Relaxed structures from a DFT study of the reaction O-Hf(C5H5)(OH)2* + H2O → O-Hf(OH)3* + CpH (co-reactant's ligand exchange; following O-H* + HfCp(NMe2)3 → O-Hf(C5H5)(NMe2)2* + HNMe2 and then O-Hf(C5H5)(NMe2)2* + H2O → O-Hf(C5H5)(NMe2)(OH)* + HNMe2 and then O-Hf(C5H5)(NMe2)(OH)* + H2O → O-Hf(C5H5)(OH)2* + HNMe2; the grafted Hf is bonded to one O of the surface) on α-cristobalite SiO2(101) with 4.9 single silanols per nm²

They can include metastable forms and reference structures, such as a clean host or a free molecule. Learned potentials proposed many of the starting structures, and made any amorphous part.

A slab (C5H22HfO66Si32), relaxed in r2SCAN+rVV10 with the first 40 atoms held:
126
Lattice="12.8567 0 0 -2.0524 12.6918 0 0 0 27.5" pbc="T T F"
H 7.08 2.814 6
H 3.353 5.987 6
H -0.375 9.16 6
H 8.755 12.333 6
H 1.73 0.184 6.474
H 10.859 3.357 6.474
H 7.132 6.53 6.474
H 3.405 9.703 6.474
O 5.86 1.102 7.332
O 2.133 4.275 7.332
O 11.262 7.448 7.332
O 7.535 10.621 7.332
Si 6.589 2.542 7.355
Si 2.862 5.715 7.355
Si -0.866 8.888 7.355
Si 8.264 12.061 7.355
Si 2.254 0.294 7.843
O 9.266 0.518 7.774
Si 11.383 3.467 7.843
O 5.539 3.691 7.774
Si 7.656 6.64 7.843
O 1.812 6.864 7.774
Si 3.929 9.813 7.843
O 10.942 10.037 7.774
O 0 2.816 7.898
O 9.129 5.989 7.898
O 5.402 9.162 7.898
O 1.675 12.335 7.898
Si 5.232 0.017 8.345
O 2.383 1.84 8.29
Si 1.505 3.19 8.345
O 11.512 5.013 8.29
Si 10.634 6.363 8.345
O 7.785 8.186 8.29
Si 6.907 9.536 8.345
O 4.058 11.358 8.29
O 7.806 2.577 8.414
O 4.078 5.75 8.414
O 0.351 8.923 8.414
O 9.48 12.096 8.414
Si 9.112 1.722 8.847
Si 10.77 11.236 8.845
O 10.408 2.682 8.862
Si 5.378 4.892 8.855
O 6.679 5.848 8.863
Si 1.648 8.063 8.85
O 2.953 9.018 8.866
O -0.775 12.182 8.868
O 5.266 0.64 9.838
O 1.547 3.823 9.828
O 10.69 7.018 9.816
O 6.899 10.155 9.84
O 8.974 1.148 10.347
O 1.451 7.465 10.339
O 10.471 10.655 10.32
O 5.195 4.322 10.356
O 0.187 2.089 11.245
O 9.229 5.33 11.177
Si 10.024 6.736 11.249
O 1.805 11.639 11.238
Si 4.637 0.366 11.301
Si 0.925 3.53 11.283
Si 6.311 9.928 11.324
O 5.524 8.51 11.357
O -0.125 4.704 11.646
O 9 7.926 11.606
O 3.617 1.56 11.68
O 5.316 11.129 11.729
O -0.318 10.117 11.806
Si 11.074 10.788 11.811
Si 9.484 1.385 11.866
Si 5.705 4.501 11.885
Si 1.942 7.655 11.868
O 10.943 0.749 12.133
O 7.189 3.899 12.083
O 3.417 7.039 12.085
O 9.613 2.955 12.226
O -1.617 12.335 12.244
Si 8.729 4.299 12.326
O 5.807 6.063 12.293
O 2.054 9.213 12.267
Si 1.163 10.567 12.27
O 5.798 0.371 12.427
Si 12.507 1.049 12.375
O 2.09 3.564 12.402
O 11.18 6.717 12.381
Si 4.946 7.422 12.408
O 7.52 9.944 12.397
O 8.406 0.669 12.816
Si 3.407 2.708 12.809
O 4.692 3.694 12.849
Si -0.359 5.859 12.755
O 0.911 6.859 12.832
Si 8.804 9.04 12.764
O 10.109 9.997 12.847
Si 5.13 12.313 12.827
O 1.123 11.202 13.737
O -0.087 1.697 13.849
O 8.928 5.011 13.784
O 5.028 8.026 13.93
H 0.839 1.708 14.137
H 9.818 4.942 14.156
O -0.707 5.186 14.199
O 8.472 8.309 14.179
O 3.049 2.082 14.257
H 8.717 7.379 14.253
H 5.919 8.177 14.273
H -0.301 4.335 14.394
O 5.072 11.8 14.353
H 4.523 11.035 14.619
H 3.672 1.5 14.743
H 3.735 9.125 15.002
O 3.345 9.956 15.308
H 5.551 0.374 15.421
H -1.185 10.146 15.373
Hf 1.821 11.125 15.548
O 4.631 0.255 15.694
C -0.495 10.366 16.174
H 0.515 8.411 16.518
H -0.829 12.541 16.526
C 0.403 9.454 16.776
C -0.302 11.632 16.779
C 1.15 10.156 17.756
C 0.71 11.5 17.762
H 1.93 9.739 18.376
H 1.099 12.295 18.38

A slab (C5H24HfO67Si32), relaxed in r2SCAN+rVV10 with the first 40 atoms held:
129
Lattice="12.8567 0 0 -2.0524 12.6918 0 0 0 27.5" pbc="T T F"
H 7.08 2.814 6
H 3.353 5.987 6
H -0.375 9.16 6
H 8.755 12.333 6
H 1.73 0.184 6.474
H 10.859 3.357 6.474
H 7.132 6.53 6.474
H 3.405 9.703 6.474
O 5.86 1.102 7.332
O 2.133 4.275 7.332
O 11.262 7.448 7.332
O 7.535 10.621 7.332
Si 6.589 2.542 7.355
Si 2.862 5.715 7.355
Si -0.866 8.888 7.355
Si 8.264 12.061 7.355
Si 2.254 0.294 7.843
O 9.266 0.518 7.774
Si 11.383 3.467 7.843
O 5.539 3.691 7.774
Si 7.656 6.64 7.843
O 1.812 6.864 7.774
Si 3.929 9.813 7.843
O 10.942 10.037 7.774
O 0 2.816 7.898
O 9.129 5.989 7.898
O 5.402 9.162 7.898
O 1.675 12.335 7.898
Si 5.232 0.017 8.345
O 2.383 1.84 8.29
Si 1.505 3.19 8.345
O 11.512 5.013 8.29
Si 10.634 6.363 8.345
O 7.785 8.186 8.29
Si 6.907 9.536 8.345
O 4.058 11.358 8.29
O 7.806 2.577 8.414
O 4.078 5.75 8.414
O 0.351 8.923 8.414
O 9.48 12.096 8.414
Si 9.112 1.722 8.849
Si 1.643 8.062 8.837
Si 10.774 11.237 8.846
O 10.408 2.683 8.861
Si 5.377 4.892 8.861
O 6.68 5.848 8.863
O 2.952 9.01 8.87
O -0.774 12.186 8.866
O 5.277 0.654 9.832
O 1.548 3.837 9.82
O 10.693 7.018 9.816
O 6.897 10.134 9.851
O 8.983 1.146 10.349
O 1.387 7.425 10.302
O 10.513 10.656 10.327
O 5.196 4.346 10.375
O 9.254 5.336 11.2
O 1.822 11.645 11.201
Si 4.652 0.371 11.296
O 0.184 2.127 11.253
Si 0.943 3.556 11.282
Si 10.04 6.747 11.257
Si 6.329 9.913 11.346
O 5.55 8.49 11.41
O 9.021 7.939 11.619
O 3.623 1.554 11.683
O -0.083 4.753 11.654
O 5.325 11.108 11.746
Si 1.949 7.638 11.792
Si -1.743 10.811 11.82
Si 9.491 1.379 11.872
Si 5.698 4.501 11.911
O 3.406 6.97 11.943
O -0.278 10.139 11.86
O 10.958 0.759 12.139
O 7.194 3.919 12.088
O 2.114 9.197 12.146
O 9.607 2.95 12.235
Si 1.236 10.56 12.249
O -1.588 12.365 12.232
Si 8.735 4.301 12.339
O 5.811 0.363 12.423
Si 12.522 1.072 12.378
O 2.118 3.59 12.384
O 5.779 6.055 12.369
O 11.205 6.744 12.383
Si 4.891 7.401 12.405
O 7.543 9.94 12.413
O 8.421 0.645 12.815
Si 3.402 2.695 12.819
Si -0.333 5.897 12.765
Si 8.844 9.055 12.782
O 10.135 10.032 12.848
Si 5.134 12.297 12.838
O 4.703 3.663 12.868
O 0.931 6.926 12.852
O 1.336 11.129 13.73
O 8.932 5.008 13.8
O -0.061 1.707 13.853
O 4.735 8.012 13.917
H 0.873 1.747 14.121
O 2.981 2.074 14.245
H 9.818 4.944 14.177
O -0.658 5.235 14.216
H 8.697 7.374 14.24
O 8.593 8.333 14.213
H -0.246 4.389 14.419
H 5.521 8.347 14.36
O 5.096 11.799 14.364
H 1.474 8.268 14.539
H 3.532 1.417 14.756
H 4.498 11.15 14.78
H 2.94 8.579 14.95
O 2.011 8.773 15.166
H -1.347 11.955 15.203
H 5.265 0.396 15.34
O 4.357 0.284 15.648
H -1.002 9.325 15.552
Hf 1.691 11.048 15.654
C -0.791 11.491 16.006
C -0.597 10.103 16.184
O 3.56 10.503 16.151
H 4.113 10.983 16.772
C -0.085 12.165 17.025
H 2.053 0.542 17.137
C 0.215 9.916 17.331
H 0.558 8.967 17.715
C 0.535 11.191 17.852
H 1.149 11.391 18.717

A slab (C5H24HfO67Si32), relaxed in r2SCAN+rVV10 with the first 40 atoms held:
129
Lattice="12.8567 0 0 -2.0524 12.6918 0 0 0 27.5" pbc="T T F"
H 7.08 2.814 6
H 3.353 5.987 6
H -0.375 9.16 6
H 8.755 12.333 6
H 1.73 0.184 6.474
H 10.859 3.357 6.474
H 7.132 6.53 6.474
H 3.405 9.703 6.474
O 5.86 1.102 7.332
O 2.133 4.275 7.332
O 11.262 7.448 7.332
O 7.535 10.621 7.332
Si 6.589 2.542 7.355
Si 2.862 5.715 7.355
Si -0.866 8.888 7.355
Si 8.264 12.061 7.355
Si 2.254 0.294 7.843
O 9.266 0.518 7.774
Si 11.383 3.467 7.843
O 5.539 3.691 7.774
Si 7.656 6.64 7.843
O 1.812 6.864 7.774
Si 3.929 9.813 7.843
O 10.942 10.037 7.774
O 0 2.816 7.898
O 9.129 5.989 7.898
O 5.402 9.162 7.898
O 1.675 12.335 7.898
Si 5.232 0.017 8.345
O 2.383 1.84 8.29
Si 1.505 3.19 8.345
O 11.512 5.013 8.29
Si 10.634 6.363 8.345
O 7.785 8.186 8.29
Si 6.907 9.536 8.345
O 4.058 11.358 8.29
O 7.806 2.577 8.414
O 4.078 5.75 8.414
O 0.351 8.923 8.414
O 9.48 12.096 8.414
Si 9.111 1.722 8.849
Si 1.647 8.064 8.848
Si 10.777 11.237 8.849
O 10.408 2.681 8.862
Si 5.377 4.891 8.855
O 6.678 5.849 8.864
O 2.953 9.016 8.867
O -0.774 12.189 8.866
O 5.244 0.636 9.843
O 1.53 3.856 9.806
O 10.679 7.014 9.818
O 6.909 10.161 9.837
O 1.424 7.468 10.332
O 10.54 10.661 10.339
O 8.971 1.147 10.351
O 5.198 4.311 10.355
O 0.18 2.118 11.228
O 9.207 5.35 11.201
Si 4.623 0.388 11.317
Si 0.895 3.571 11.253
Si 10.008 6.755 11.254
O 5.504 8.511 11.319
Si 6.295 9.925 11.308
O 1.803 11.655 11.297
O -0.173 4.731 11.608
O 8.997 7.959 11.6
O 3.608 1.587 11.7
O 5.293 11.131 11.693
Si 11.095 10.824 11.85
Si 9.478 1.387 11.872
Si 5.692 4.505 11.887
Si 1.932 7.645 11.856
O 3.406 7.01 12.03
O -0.298 10.166 11.968
O 10.945 0.775 12.144
O 7.173 3.901 12.112
O 9.588 2.958 12.231
O 2.077 3.648 12.343
Si 8.713 4.307 12.344
O 5.807 6.073 12.267
O 2.073 9.198 12.265
O -1.615 12.379 12.263
O 5.811 0.41 12.426
Si 12.508 1.094 12.377
O 11.163 6.744 12.388
Si 4.925 7.419 12.367
O 7.484 9.944 12.404
Si 1.22 10.576 12.364
Si -0.381 5.869 12.742
O 8.416 0.64 12.824
Si 3.356 2.763 12.796
O 0.901 6.852 12.824
Si 8.792 9.068 12.764
O 10.076 10.051 12.847
Si 5.123 12.302 12.802
O 4.666 3.719 12.856
O -0.076 1.773 13.834
O 8.928 5.005 13.806
O 1.34 11.171 13.835
O 4.964 8.029 13.881
H 0.859 1.814 14.102
H 9.832 4.962 14.148
O 2.906 2.178 14.23
O -0.728 5.164 14.172
O 8.482 8.334 14.182
H -0.351 4.292 14.331
H 8.725 7.404 14.253
H 5.834 8.204 14.26
O 5.022 11.744 14.317
H 4.503 10.939 14.535
H 3.522 1.579 14.738
H 5.312 0.677 14.825
H 3.448 9.118 14.876
H -1.151 11.163 15.238
O 4.572 0.575 15.438
O 3.359 9.919 15.405
Hf 1.977 11.333 15.686
C -0.502 11.141 16.101
H 0.002 8.977 16.278
C 0.112 9.987 16.646
H 1.705 0.597 16.663
H 4.393 10.996 16.933
C -0.078 12.26 16.851
H 4.136 12.522 17.004
O 3.758 11.662 17.229
C 0.918 10.397 17.737
C 0.8 11.802 17.861
H 1.534 9.755 18.348
H 1.319 12.418 18.578

A slab (C5H24HfO67Si32), relaxed in r2SCAN+rVV10 with the first 40 atoms held:
129
Lattice="12.8567 0 0 -2.0524 12.6918 0 0 0 27.5" pbc="T T F"
H 7.08 2.814 6
H 3.353 5.987 6
H -0.375 9.16 6
H 8.755 12.333 6
H 1.73 0.184 6.474
H 10.859 3.357 6.474
H 7.132 6.53 6.474
H 3.405 9.703 6.474
O 5.86 1.102 7.332
O 2.133 4.275 7.332
O 11.262 7.448 7.332
O 7.535 10.621 7.332
Si 6.589 2.542 7.355
Si 2.862 5.715 7.355
Si -0.866 8.888 7.355
Si 8.264 12.061 7.355
Si 2.254 0.294 7.843
O 9.266 0.518 7.774
Si 11.383 3.467 7.843
O 5.539 3.691 7.774
Si 7.656 6.64 7.843
O 1.812 6.864 7.774
Si 3.929 9.813 7.843
O 10.942 10.037 7.774
O 0 2.816 7.898
O 9.129 5.989 7.898
O 5.402 9.162 7.898
O 1.675 12.335 7.898
Si 5.232 0.017 8.345
O 2.383 1.84 8.29
Si 1.505 3.19 8.345
O 11.512 5.013 8.29
Si 10.634 6.363 8.345
O 7.785 8.186 8.29
Si 6.907 9.536 8.345
O 4.058 11.358 8.29
O 7.806 2.577 8.414
O 4.078 5.75 8.414
O 0.351 8.923 8.414
O 9.48 12.096 8.414
Si 5.373 4.889 8.845
Si 10.771 11.237 8.847
Si 9.109 1.721 8.854
O 10.408 2.681 8.863
O 6.679 5.843 8.867
Si 1.652 8.065 8.851
O 2.955 9.019 8.865
O -0.775 12.184 8.867
O 5.271 0.657 9.83
O 1.539 3.835 9.821
O 10.697 6.983 9.833
O 6.916 10.174 9.831
O 5.141 4.28 10.32
O 1.481 7.482 10.35
O 10.485 10.661 10.327
O 8.963 1.163 10.364
O 0.185 2.103 11.246
O 1.818 11.636 11.194
Si 4.644 0.363 11.29
Si 0.931 3.542 11.28
O 9.279 5.31 11.266
Si 10.081 6.716 11.294
O 5.598 8.464 11.301
Si 6.338 9.906 11.311
O 9.054 7.909 11.642
O 3.621 1.547 11.693
O -0.107 4.719 11.665
O 5.298 11.06 11.738
Si 5.707 4.443 11.823
O -0.298 10.131 11.818
Si 11.094 10.801 11.817
Si 9.464 1.343 11.895
O 7.185 3.804 11.934
Si 1.995 7.689 11.87
O 10.942 0.74 12.128
O 3.472 7.068 12.092
O 5.852 6.005 12.205
O -1.608 12.351 12.246
O 9.565 2.901 12.334
Si 8.685 4.252 12.329
O 2.085 9.245 12.279
Si 1.186 10.596 12.266
O 5.812 0.349 12.408
Si 12.504 1.059 12.371
O 2.113 3.576 12.376
O 11.249 6.719 12.413
Si 5.029 7.382 12.356
O 7.546 9.932 12.384
O 8.415 0.564 12.834
Si 3.412 2.71 12.807
O 4.718 3.673 12.84
Si -0.282 5.867 12.796
O 0.982 6.887 12.849
Si 8.835 9.044 12.773
Si 5.104 12.24 12.836
O 10.131 10.012 12.856
O 1.152 11.295 13.7
O -0.108 1.72 13.844
O 8.761 5.013 13.773
O 5.185 7.937 13.885
H 0.819 1.797 14.119
H 6.079 8.107 14.21
O 8.485 8.333 14.196
O 3.038 2.127 14.263
H -0.465 4.258 14.329
O -0.435 5.218 14.27
H 8.818 7.435 14.313
O 4.981 11.724 14.357
H 8.727 4.475 14.566
H 4.417 10.983 14.654
H 3.703 1.614 14.785
H 2.206 7.098 14.908
H 3.718 7.376 14.969
H 5.563 0.492 15.368
H -1.143 9.95 15.404
O 2.896 7.459 15.478
H 3.042 9.165 15.63
O 3.084 10.15 15.627
Hf 1.653 11.438 15.58
O 4.641 0.496 15.658
H -1.302 12.597 15.732
C -0.619 10.521 16.157
C -0.701 11.925 16.328
C 0.283 10.014 17.12
H 0.58 8.982 17.236
C 0.148 12.286 17.401
H 2.379 0.596 17.762
C 0.762 11.106 17.887
H 1.482 11.048 18.69

A slab (C5H24HfO67Si32), relaxed in r2SCAN+rVV10 with the first 40 atoms held:
129
Lattice="12.8567 0 0 -2.0524 12.6918 0 0 0 27.5" pbc="T T F"
H 7.08 2.814 6
H 3.353 5.987 6
H -0.375 9.16 6
H 8.755 12.333 6
H 1.73 0.184 6.474
H 10.859 3.357 6.474
H 7.132 6.53 6.474
H 3.405 9.703 6.474
O 5.86 1.102 7.332
O 2.133 4.275 7.332
O 11.262 7.448 7.332
O 7.535 10.621 7.332
Si 6.589 2.542 7.355
Si 2.862 5.715 7.355
Si -0.866 8.888 7.355
Si 8.264 12.061 7.355
Si 2.254 0.294 7.843
O 9.266 0.518 7.774
Si 11.383 3.467 7.843
O 5.539 3.691 7.774
Si 7.656 6.64 7.843
O 1.812 6.864 7.774
Si 3.929 9.813 7.843
O 10.942 10.037 7.774
O 0 2.816 7.898
O 9.129 5.989 7.898
O 5.402 9.162 7.898
O 1.675 12.335 7.898
Si 5.232 0.017 8.345
O 2.383 1.84 8.29
Si 1.505 3.19 8.345
O 11.512 5.013 8.29
Si 10.634 6.363 8.345
O 7.785 8.186 8.29
Si 6.907 9.536 8.345
O 4.058 11.358 8.29
O 7.806 2.577 8.414
O 4.078 5.75 8.414
O 0.351 8.923 8.414
O 9.48 12.096 8.414
Si 9.104 1.721 8.841
Si 1.649 8.064 8.85
Si 10.77 11.236 8.848
O 10.41 2.672 8.865
Si 5.382 4.893 8.851
O 6.68 5.852 8.864
O 2.953 9.019 8.866
O -0.775 12.185 8.868
O 5.275 0.659 9.831
O 10.71 7.023 9.813
O 6.914 10.166 9.835
O 1.531 3.77 9.856
O 8.879 1.137 10.322
O 1.468 7.46 10.338
O 10.49 10.648 10.324
O 5.226 4.32 10.354
O 9.366 5.261 11.174
O 1.848 11.636 11.21
Si 4.681 0.358 11.301
Si 10.089 6.703 11.259
O 5.586 8.474 11.326
Si 6.353 9.9 11.322
Si 0.982 3.524 11.354
O 0.252 2.089 11.45
O 9.016 7.846 11.636
O 3.663 1.535 11.737
O -0.042 4.716 11.723
Si 9.501 1.306 11.803
O -0.275 10.112 11.784
Si 11.105 10.764 11.813
O 5.337 11.068 11.767
O 10.949 0.606 11.858
Si 5.799 4.495 11.861
Si 1.999 7.658 11.853
O 7.284 3.892 12.029
O 3.473 7.027 12.047
O 9.683 2.862 12.202
O 2.12 9.221 12.234
Si 1.208 10.56 12.237
Si 8.835 4.228 12.308
O 5.876 6.051 12.29
O -1.612 12.296 12.292
O 5.857 0.354 12.41
Si 12.428 0.969 12.41
O 2.202 3.594 12.422
O 11.25 6.728 12.383
Si 5 7.402 12.386
O 7.572 9.909 12.383
O 8.474 0.596 12.816
Si 3.51 2.726 12.818
O 4.815 3.675 12.841
Si -0.289 5.893 12.809
Si 8.842 8.991 12.766
O 10.164 9.925 12.836
Si 5.17 12.276 12.836
O 0.986 6.892 12.853
O 1.18 11.201 13.704
O 9.029 4.915 13.776
O 12.286 1.442 13.939
O 5.066 8.02 13.904
H 9.919 4.851 14.148
O 8.491 8.296 14.196
O 3.218 2.182 14.324
O -0.628 5.288 14.273
H 8.774 7.38 14.304
H 5.956 8.162 14.255
H 0.011 2.079 14.389
O 5.073 11.799 14.374
H 4.548 11.018 14.635
H -0.008 4.637 14.651
H 3.807 1.535 14.782
H 3.717 9.116 15.025
H 1.865 2.931 15.06
O 0.971 3.256 15.324
O 3.34 9.946 15.347
H -1.253 10.46 15.283
H 5.592 0.341 15.365
Hf 1.832 11.148 15.524
O 4.671 0.276 15.66
C -0.555 10.583 16.099
H 0.917 3.16 16.278
H 0.272 8.532 16.36
H 1.358 0.068 16.528
C 0.251 9.569 16.665
C -0.256 11.799 16.758
C 1.046 10.157 17.682
C 0.731 11.535 17.741
H 1.779 9.646 18.288
H 1.185 12.264 18.395

A slab (C5H22HfO66Si32), relaxed in r2SCAN+rVV10 with the first 40 atoms held:
126
Lattice="12.8567 0 0 -2.0524 12.6918 0 0 0 27.5" pbc="T T F"
H 7.08 2.814 6
H 3.353 5.987 6
H -0.375 9.16 6
H 8.755 12.333 6
H 1.73 0.184 6.474
H 10.859 3.357 6.474
H 7.132 6.53 6.474
H 3.405 9.703 6.474
O 5.86 1.102 7.332
O 2.133 4.275 7.332
O 11.262 7.448 7.332
O 7.535 10.621 7.332
Si 6.589 2.542 7.355
Si 2.862 5.715 7.355
Si -0.866 8.888 7.355
Si 8.264 12.061 7.355
Si 2.254 0.294 7.843
O 9.266 0.518 7.774
Si 11.383 3.467 7.843
O 5.539 3.691 7.774
Si 7.656 6.64 7.843
O 1.812 6.864 7.774
Si 3.929 9.813 7.843
O 10.942 10.037 7.774
O 0 2.816 7.898
O 9.129 5.989 7.898
O 5.402 9.162 7.898
O 1.675 12.335 7.898
Si 5.232 0.017 8.345
O 2.383 1.84 8.29
Si 1.505 3.19 8.345
O 11.512 5.013 8.29
Si 10.634 6.363 8.345
O 7.785 8.186 8.29
Si 6.907 9.536 8.345
O 4.058 11.358 8.29
O 7.806 2.577 8.414
O 4.078 5.75 8.414
O 0.351 8.923 8.414
O 9.48 12.096 8.414
Si 9.112 1.722 8.847
Si 10.77 11.236 8.846
O 10.408 2.682 8.861
Si 5.378 4.892 8.854
O 6.679 5.849 8.863
Si 1.648 8.063 8.851
O 2.953 9.018 8.866
O -0.774 12.182 8.868
O 5.263 0.638 9.839
O 1.547 3.824 9.827
O 10.691 7.019 9.814
O 6.897 10.156 9.84
O 8.974 1.148 10.347
O 1.451 7.465 10.339
O 10.471 10.658 10.322
O 5.197 4.32 10.356
O 0.189 2.087 11.242
O 9.226 5.333 11.173
Si 10.022 6.739 11.246
O 1.805 11.64 11.248
Si 4.636 0.367 11.303
Si 0.924 3.529 11.281
Si 6.307 9.931 11.324
O 5.516 8.515 11.357
O -0.129 4.702 11.642
O 8.999 7.93 11.6
O 3.616 1.563 11.679
O 5.316 11.135 11.729
O -0.32 10.119 11.81
Si 11.072 10.79 11.814
Si 9.483 1.389 11.866
Si 5.704 4.503 11.885
Si 1.939 7.653 11.87
O 10.942 0.752 12.133
O 7.189 3.903 12.089
O 3.415 7.039 12.088
O 9.614 2.96 12.222
Si 8.729 4.303 12.326
O 5.806 6.066 12.288
O 2.05 9.212 12.27
Si 1.161 10.566 12.277
O -1.62 12.336 12.25
O 5.799 0.377 12.428
Si 12.506 1.052 12.376
O 2.088 3.565 12.402
O 11.177 6.717 12.378
Si 4.943 7.424 12.408
O 7.516 9.943 12.398
O 8.406 0.676 12.816
Si 3.405 2.71 12.809
O 4.689 3.698 12.848
Si -0.364 5.856 12.752
O 0.907 6.854 12.831
Si 8.8 9.039 12.763
O 10.104 9.999 12.848
Si 5.13 12.318 12.828
O 1.122 11.196 13.747
O -0.089 1.708 13.845
O 8.935 5.017 13.781
O 5.03 8.025 13.931
H 0.835 1.714 14.138
H 9.83 4.957 14.144
O -0.715 5.177 14.193
H 8.712 7.37 14.244
O 8.468 8.301 14.174
O 3.049 2.083 14.256
H 5.922 8.173 14.272
H -0.328 4.315 14.375
O 5.074 11.807 14.353
H 4.529 11.039 14.622
H 3.674 1.503 14.742
H 3.739 9.129 15.01
O 3.354 9.964 15.312
H 5.557 0.382 15.404
H -1.246 10.399 15.426
Hf 1.831 11.134 15.555
O 4.639 0.267 15.684
C -0.515 10.511 16.214
H 0.351 8.465 16.381
C 0.329 9.493 16.716
H -0.665 12.675 16.725
C -0.205 11.711 16.896
C 1.158 10.063 17.714
C 0.826 11.434 17.827
H 1.922 9.545 18.274
H 1.295 12.151 18.484

A slab (H18HfO67Si32), relaxed in r2SCAN+rVV10 with the first 40 atoms held:
118
Lattice="12.8567 0 0 -2.0524 12.6918 0 0 0 27.5" pbc="T T F"
H 7.08 2.814 6
H 3.353 5.987 6
H -0.375 9.16 6
H 8.755 12.333 6
H 1.73 0.184 6.474
H 10.859 3.357 6.474
H 7.132 6.53 6.474
H 3.405 9.703 6.474
O 5.86 1.102 7.332
O 2.133 4.275 7.332
O 11.262 7.448 7.332
O 7.535 10.621 7.332
Si 6.589 2.542 7.355
Si 2.862 5.715 7.355
Si -0.866 8.888 7.355
Si 8.264 12.061 7.355
Si 2.254 0.294 7.843
O 9.266 0.518 7.774
Si 11.383 3.467 7.843
O 5.539 3.691 7.774
Si 7.656 6.64 7.843
O 1.812 6.864 7.774
Si 3.929 9.813 7.843
O 10.942 10.037 7.774
O 0 2.816 7.898
O 9.129 5.989 7.898
O 5.402 9.162 7.898
O 1.675 12.335 7.898
Si 5.232 0.017 8.345
O 2.383 1.84 8.29
Si 1.505 3.19 8.345
O 11.512 5.013 8.29
Si 10.634 6.363 8.345
O 7.785 8.186 8.29
Si 6.907 9.536 8.345
O 4.058 11.358 8.29
O 7.806 2.577 8.414
O 4.078 5.75 8.414
O 0.351 8.923 8.414
O 9.48 12.096 8.414
Si 5.38 4.895 8.848
Si 9.103 1.718 8.85
O 10.408 2.672 8.864
O 6.681 5.849 8.864
Si 1.65 8.067 8.86
O 2.956 9.016 8.863
Si 10.774 11.239 8.852
O -0.773 12.186 8.866
O 5.279 0.636 9.833
O 1.548 3.788 9.845
O 10.674 7 9.824
O 6.927 10.176 9.825
O 8.881 1.147 10.342
O 10.513 10.686 10.346
O 5.199 4.326 10.35
O 1.455 7.528 10.374
O 0.073 2.095 11.228
O 9.245 5.291 11.21
O 5.497 8.482 11.228
O 1.792 11.61 11.202
Si 4.618 0.337 11.271
Si 0.878 3.496 11.282
Si 10.016 6.715 11.264
Si 6.273 9.906 11.269
O 3.58 1.538 11.597
O -0.12 4.717 11.624
O 8.982 7.901 11.617
O 5.248 11.095 11.638
Si 9.388 1.324 11.868
Si 5.689 4.527 11.879
Si 1.917 7.704 11.92
Si 11.036 10.837 11.87
O 10.85 0.673 12.043
O -0.347 10.2 11.972
O 7.162 3.924 12.124
O 3.402 7.11 12.134
O 9.534 2.885 12.268
O 5.769 6.083 12.297
Si 1.162 10.64 12.35
O -1.695 12.382 12.336
O 5.755 0.359 12.42
Si 12.378 1.079 12.379
O 2.031 3.461 12.428
Si 8.717 4.271 12.361
O 11.176 6.712 12.39
Si 4.949 7.472 12.377
O 1.994 9.251 12.384
O 7.444 9.906 12.384
Si 3.406 2.677 12.724
O 8.337 0.568 12.832
O 4.644 3.708 12.808
Si -0.365 5.844 12.76
O 0.896 6.852 12.846
Si 8.751 9.032 12.754
O 10.028 10.02 12.842
Si 5.047 12.221 12.791
O 1.232 11.437 13.74
O 12.544 1.83 13.8
O 8.942 4.978 13.816
O 5.155 8.183 13.832
O 3.318 1.928 14.191
H 9.846 4.932 14.158
O -0.709 5.108 14.172
H 6.063 8.197 14.165
O 8.4 8.311 14.172
O 4.888 11.527 14.246
H -0.41 4.194 14.264
H 8.705 7.403 14.285
H 4.797 10.567 14.258
H 0.258 1.397 14.488
H 4.089 2.07 14.779
Hf 0.995 12.503 15.361
O 1.215 0.582 15.578
O 4.598 0.843 16.034
H 0.6 0.14 16.169
H 5.379 0.539 16.497
O 0.878 11.142 16.686
H 0.934 10.262 17.048
